Relaxed structures: CaI2 on WSSe

In the stack, the two sheets are strained by up to about 3% to share a cell.

The stack (Ca7I14S13Se13W13), relaxed in r2SCAN+rVV10:
60
Lattice="11.7657 0 0 -5.8828 10.1894 0 0 0 24.4928" pbc="T T F"
S 6.783 0.259 7.012
S 3.623 1.046 7.013
S 0.454 1.837 7.002
S 9.049 2.617 7.009
S 5.883 3.395 7.013
S 2.714 4.183 7.014
S -0.452 4.965 7.014
S 8.151 5.746 7.011
S 4.977 6.526 7.005
S 1.806 7.313 7.009
S -1.358 8.099 7.014
S -4.519 8.881 6.998
S 4.068 9.666 6.995
W 0 0.001 8.511
W 8.597 0.783 8.523
W 5.431 1.568 8.538
W 2.262 2.352 8.532
W -0.906 3.135 8.53
W 7.692 3.919 8.536
W 4.526 4.702 8.535
W 1.357 5.487 8.536
W -1.809 6.271 8.536
W 6.789 7.055 8.522
W 3.621 7.837 8.52
W 0.452 8.62 8.534
W -2.715 9.406 8.53
Se 6.794 0.258 10.226
Se 3.615 1.045 10.228
Se 0.447 1.821 10.212
Se 9.051 2.605 10.222
Se 5.884 3.398 10.234
Se 2.715 4.181 10.23
Se -0.453 4.961 10.23
Se 8.143 5.753 10.225
Se 4.982 6.54 10.215
Se 1.818 7.318 10.223
Se -1.36 8.101 10.229
Se -4.533 8.887 10.207
Se 4.078 9.665 10.201
I 5.353 1.144 13.918
I 1.158 2.602 13.928
I 8.712 4.055 13.921
I 4.509 5.498 13.925
I 0.307 6.962 13.919
I -3.884 8.413 13.934
I 3.665 9.878 13.943
Ca 0.312 0.172 15.723
Ca 7.871 1.628 15.723
Ca 3.673 3.081 15.723
Ca -0.532 4.538 15.721
Ca 7.033 5.992 15.722
Ca 2.83 7.445 15.722
Ca -1.368 8.904 15.721
I 2.831 0.655 17.508
I 10.395 2.112 17.508
I 6.193 3.566 17.509
I 1.99 5.023 17.509
I -2.211 6.477 17.509
I 5.352 7.933 17.507
I 1.15 9.388 17.509
